Relaxed structures from a DFT study of C on Al's site next to Cl on O's site in Al2O3 (R-3c)

They can include metastable forms, forms that only their symmetry keeps from distorting, and reference structures, such as a clean host or a free molecule. Many lattices were held, and may come from another functional. Learned potentials proposed many of the starting structures, and made any amorphous part.

A supercell with the defect (31 Al, 1 C, 1 Cl and 47 O atoms, charge +2), relaxed in r2SCAN:
80
Lattice="4.7596 8.2438 0 9.5191 0 0 4.7596 -2.7479 -8.6642" pbc="T T T"
Al 9.542 -0.052 -8.512
Al 14.307 0.063 -8.508
Al 11.902 4.024 -8.423
Al 16.659 4.135 -8.303
C 7.161 -1.352 -7.556
O 10.461 -1.363 -7.55
O 7.796 -0.231 -7.58
O 12.697 -0.125 -7.58
O 10.228 1.457 -7.593
O 8.053 2.719 -7.556
O 12.826 2.764 -7.555
O 10.274 4.014 -7.571
O 17.452 5.616 -7.554
O 5.867 -1.346 -7.511
O 15.004 1.495 -7.548
O 14.979 4.051 -7.542
O 12.573 5.774 -7.513
Al 7.091 1.367 -6.675
Al 11.909 1.351 -6.75
Al 9.576 5.462 -6.666
Al 14.312 5.557 -6.657
Al 11.963 -1.383 -6.266
Al 9.513 2.713 -6.263
Al 14.269 2.778 -6.239
O 4.09 -1.496 -5.419
O 8.821 -1.455 -5.354
O 11.233 0.1 -5.433
O 8.572 1.336 -5.443
O 13.354 1.407 -5.406
O 6.403 2.645 -5.402
O 11.161 2.605 -5.426
O 8.803 4.212 -5.414
O 13.54 4.274 -5.409
O 10.996 5.459 -5.36
O 15.763 5.509 -5.395
O 6.398 0.12 -5.349
Al 7.145 -1.383 -4.665
Al 9.613 0.038 -4.65
Al 4.718 0.045 -4.574
Al 11.89 4.047 -4.561
Al 7.15 4.116 -4.572
Al 7.104 1.434 -4.071
Al 11.904 1.379 -4.083
Al 9.508 5.436 -4.082
Al 14.333 5.491 -4.06
O 7.937 -0.097 -3.319
O 3.345 -0.03 -3.28
O 10.176 1.262 -3.328
O 7.87 2.87 -3.256
O 10.453 4.122 -3.255
O 7.88 5.366 -3.267
O 12.594 5.532 -3.342
O 10.38 6.931 -3.335
O 15.006 7.003 -3.252
O 5.488 1.257 -3.249
O 12.615 2.885 -3.246
O 5.681 4.124 -3.232
Al 7.173 6.818 -2.494
Al 4.754 2.735 -2.394
Al 9.521 2.768 -2.409
Al 11.841 6.819 -2.168
Al 9.328 0.001 -2.051
Al 4.743 0.085 -1.859
Al 7.131 4.123 -1.91
Al 11.847 4.032 -1.85
Cl 1.723 0.214 -1.093
O 4.163 1.546 -1.103
O 8.731 1.477 -1.13
O 6.263 2.784 -1.064
O 10.833 2.836 -1.104
O 4.003 4.03 -1.085
O 8.735 4.068 -1.068
O 6.4 5.646 -1.096
O 8.616 6.882 -1.071
O 13.343 6.873 -1.063
O 6.405 -0.125 -1.033
O 11.171 5.585 -1.028
Al 7.149 1.397 -0.23
Al 4.742 5.48 -0.24
Al 9.521 5.5 -0.224

A supercell with the defect (31 Al, 1 C, 1 Cl and 47 O atoms, charge +2), relaxed in HSE06:
80
Lattice="4.7596 8.2438 0 9.5191 0 0 4.7596 -2.7479 -8.6642" pbc="T T T"
Al 9.545 -0.052 -8.513
Al 14.306 0.065 -8.51
Al 11.9 4.021 -8.423
Al 16.659 4.135 -8.299
C 7.162 -1.352 -7.557
O 10.462 -1.363 -7.551
O 7.793 -0.236 -7.58
O 12.698 -0.125 -7.581
O 10.228 1.457 -7.593
O 8.053 2.719 -7.555
O 12.826 2.764 -7.556
O 10.274 4.014 -7.571
O 17.452 5.616 -7.553
O 5.874 -1.348 -7.513
O 15.005 1.494 -7.548
O 14.979 4.051 -7.541
O 12.571 5.78 -7.513
Al 11.908 1.35 -6.751
Al 7.091 1.367 -6.675
Al 9.577 5.461 -6.666
Al 14.313 5.557 -6.656
Al 11.965 -1.384 -6.265
Al 9.513 2.713 -6.262
Al 14.268 2.778 -6.238
O 4.091 -1.496 -5.419
O 8.822 -1.454 -5.352
O 11.233 0.1 -5.433
O 8.571 1.336 -5.443
O 13.353 1.408 -5.405
O 6.403 2.645 -5.402
O 11.16 2.605 -5.426
O 8.804 4.213 -5.414
O 13.54 4.275 -5.409
O 10.996 5.459 -5.358
O 15.763 5.509 -5.395
O 6.398 0.12 -5.347
Al 7.146 -1.383 -4.664
Al 9.614 0.039 -4.652
Al 4.719 0.046 -4.574
Al 11.89 4.047 -4.562
Al 7.15 4.116 -4.573
Al 7.104 1.433 -4.069
Al 11.904 1.379 -4.083
Al 9.51 5.436 -4.08
Al 14.332 5.492 -4.058
O 7.937 -0.097 -3.318
O 3.346 -0.029 -3.28
O 10.176 1.26 -3.328
O 7.87 2.87 -3.257
O 10.453 4.123 -3.256
O 7.88 5.366 -3.267
O 12.594 5.533 -3.342
O 10.381 6.931 -3.335
O 15.006 7.004 -3.251
O 5.488 1.256 -3.249
O 12.614 2.885 -3.246
O 5.681 4.124 -3.232
Al 7.173 6.818 -2.497
Al 4.754 2.735 -2.396
Al 9.52 2.768 -2.412
Al 11.84 6.819 -2.166
Al 9.326 0 -2.051
Al 4.743 0.085 -1.856
Al 7.131 4.124 -1.909
Al 11.846 4.031 -1.848
Cl 1.724 0.214 -1.094
O 4.166 1.549 -1.105
O 8.731 1.477 -1.13
O 6.264 2.785 -1.065
O 10.829 2.836 -1.107
O 4.003 4.031 -1.085
O 8.735 4.069 -1.069
O 6.399 5.647 -1.097
O 8.614 6.883 -1.07
O 13.342 6.873 -1.062
O 6.405 -0.125 -1.032
O 11.171 5.584 -1.027
Al 7.15 1.397 -0.232
Al 4.741 5.48 -0.242
Al 9.521 5.501 -0.226

A supercell with the defect (31 Al, 1 C, 1 Cl and 47 O atoms, charge +2), relaxed in PBEsol:
80
Lattice="4.7596 8.2438 0 9.5191 0 0 4.7596 -2.7479 -8.6642" pbc="T T T"
Al 9.54 -0.05 -8.507
Al 14.307 0.055 -8.504
Al 11.904 4.034 -8.421
Al 16.659 4.133 -8.301
C 7.158 -1.356 -7.558
O 10.462 -1.362 -7.55
O 7.796 -0.232 -7.581
O 12.697 -0.127 -7.578
O 10.227 1.457 -7.592
O 8.055 2.716 -7.556
O 12.826 2.764 -7.556
O 10.272 4.013 -7.574
O 17.45 5.617 -7.555
O 5.861 -1.347 -7.512
O 15.002 1.494 -7.548
O 14.976 4.05 -7.544
O 12.571 5.767 -7.513
Al 11.908 1.351 -6.752
Al 7.092 1.364 -6.681
Al 9.574 5.462 -6.672
Al 14.31 5.555 -6.662
Al 11.962 -1.383 -6.262
Al 9.512 2.712 -6.26
Al 14.268 2.777 -6.237
O 4.092 -1.498 -5.418
O 8.822 -1.456 -5.365
O 6.396 0.12 -5.361
O 11.234 0.1 -5.429
O 8.568 1.335 -5.442
O 13.351 1.408 -5.405
O 6.403 2.644 -5.404
O 11.16 2.603 -5.426
O 8.803 4.212 -5.415
O 13.539 4.276 -5.409
O 10.996 5.456 -5.371
O 15.762 5.509 -5.394
Al 7.145 -1.383 -4.674
Al 4.719 0.045 -4.577
Al 9.61 0.036 -4.649
Al 11.891 4.047 -4.563
Al 7.149 4.115 -4.574
Al 7.107 1.434 -4.07
Al 11.902 1.378 -4.078
Al 9.507 5.437 -4.081
Al 14.332 5.49 -4.058
O 7.939 -0.099 -3.322
O 3.345 -0.03 -3.279
O 10.174 1.263 -3.325
O 7.871 2.871 -3.255
O 10.456 4.124 -3.254
O 7.878 5.364 -3.266
O 12.593 5.528 -3.341
O 10.377 6.935 -3.335
O 15.004 7.007 -3.25
O 5.488 1.253 -3.249
O 12.616 2.886 -3.245
O 5.682 4.121 -3.232
Al 7.171 6.82 -2.491
Al 4.755 2.733 -2.394
Al 9.522 2.77 -2.407
Al 11.842 6.821 -2.17
Al 9.335 0.001 -2.045
Al 4.742 0.083 -1.858
Al 7.131 4.125 -1.91
Al 11.85 4.033 -1.849
Cl 1.737 0.235 -1.093
O 4.15 1.545 -1.099
O 8.734 1.478 -1.126
O 6.26 2.783 -1.065
O 10.842 2.826 -1.1
O 4.007 4.031 -1.085
O 8.739 4.063 -1.071
O 6.4 5.652 -1.099
O 8.615 6.881 -1.072
O 13.345 6.876 -1.058
O 6.404 -0.126 -1.031
O 11.175 5.584 -1.023
Al 7.146 1.396 -0.23
Al 4.746 5.483 -0.241
Al 9.521 5.497 -0.225

A supercell with the defect (31 Al, 1 C, 1 Cl and 47 O atoms, charge +2), relaxed in RPBE:
80
Lattice="4.7596 8.2438 0 9.5191 0 0 4.7596 -2.7479 -8.6642" pbc="T T T"
Al 9.539 -0.052 -8.509
Al 14.31 0.056 -8.506
Al 11.904 4.036 -8.424
Al 16.659 4.133 -8.299
C 7.158 -1.355 -7.56
O 10.458 -1.362 -7.55
O 7.797 -0.229 -7.582
O 12.701 -0.123 -7.578
O 10.229 1.452 -7.592
O 8.051 2.715 -7.557
O 12.822 2.766 -7.556
O 10.275 4.018 -7.576
O 17.454 5.614 -7.555
O 5.857 -1.346 -7.513
O 15.004 1.491 -7.548
O 14.978 4.054 -7.544
O 12.572 5.763 -7.516
Al 11.908 1.351 -6.754
Al 7.091 1.365 -6.681
Al 9.574 5.461 -6.672
Al 14.311 5.555 -6.662
Al 11.963 -1.384 -6.262
Al 9.512 2.712 -6.261
Al 14.268 2.778 -6.237
O 4.091 -1.495 -5.419
O 8.82 -1.451 -5.368
O 6.392 0.116 -5.365
O 11.233 0.097 -5.43
O 8.571 1.334 -5.443
O 13.354 1.409 -5.406
O 6.401 2.648 -5.404
O 11.157 2.606 -5.427
O 8.801 4.209 -5.416
O 13.537 4.273 -5.41
O 11.001 5.455 -5.374
O 15.766 5.509 -5.394
Al 7.144 -1.383 -4.673
Al 9.611 0.037 -4.65
Al 4.718 0.046 -4.577
Al 11.89 4.045 -4.563
Al 7.15 4.115 -4.574
Al 7.107 1.434 -4.07
Al 11.902 1.377 -4.078
Al 9.507 5.438 -4.08
Al 14.332 5.489 -4.057
O 7.937 -0.095 -3.318
O 3.341 -0.03 -3.28
O 10.177 1.266 -3.327
O 7.875 2.867 -3.255
O 10.452 4.125 -3.254
O 7.88 5.368 -3.266
O 12.598 5.526 -3.334
O 10.373 6.931 -3.328
O 15.005 7.003 -3.25
O 5.49 1.257 -3.248
O 12.617 2.881 -3.246
O 5.678 4.12 -3.232
Al 7.171 6.82 -2.491
Al 4.753 2.732 -2.393
Al 9.525 2.769 -2.406
Al 11.842 6.821 -2.167
Al 9.336 0 -2.045
Al 4.742 0.083 -1.858
Al 7.131 4.124 -1.91
Al 11.851 4.035 -1.85
Cl 1.734 0.231 -1.095
O 4.142 1.542 -1.098
O 8.735 1.474 -1.124
O 6.264 2.781 -1.066
O 10.85 2.823 -1.098
O 4.005 4.034 -1.085
O 8.739 4.067 -1.071
O 6.398 5.647 -1.099
O 8.618 6.882 -1.072
O 13.35 6.876 -1.058
O 6.402 -0.121 -1.031
O 11.173 5.581 -1.023
Al 7.148 1.396 -0.23
Al 4.746 5.482 -0.241
Al 9.521 5.498 -0.226
